Relaxed crystal structures

NaBO2 (P63/m), relaxed in r2SCAN:
{"group": "P6_3/m", "cell": {"a": 8.526, "c": 4.956}, "sites": [["Na", "6h", 0.2168, 0.2869, 0.25], ["B", "6h", 0.4805, 0.1942, 0.25], ["O", "6h", 0.3064, 0.0712, 0.25], ["O", "6h", 0.5334, 0.3799, 0.25]]}
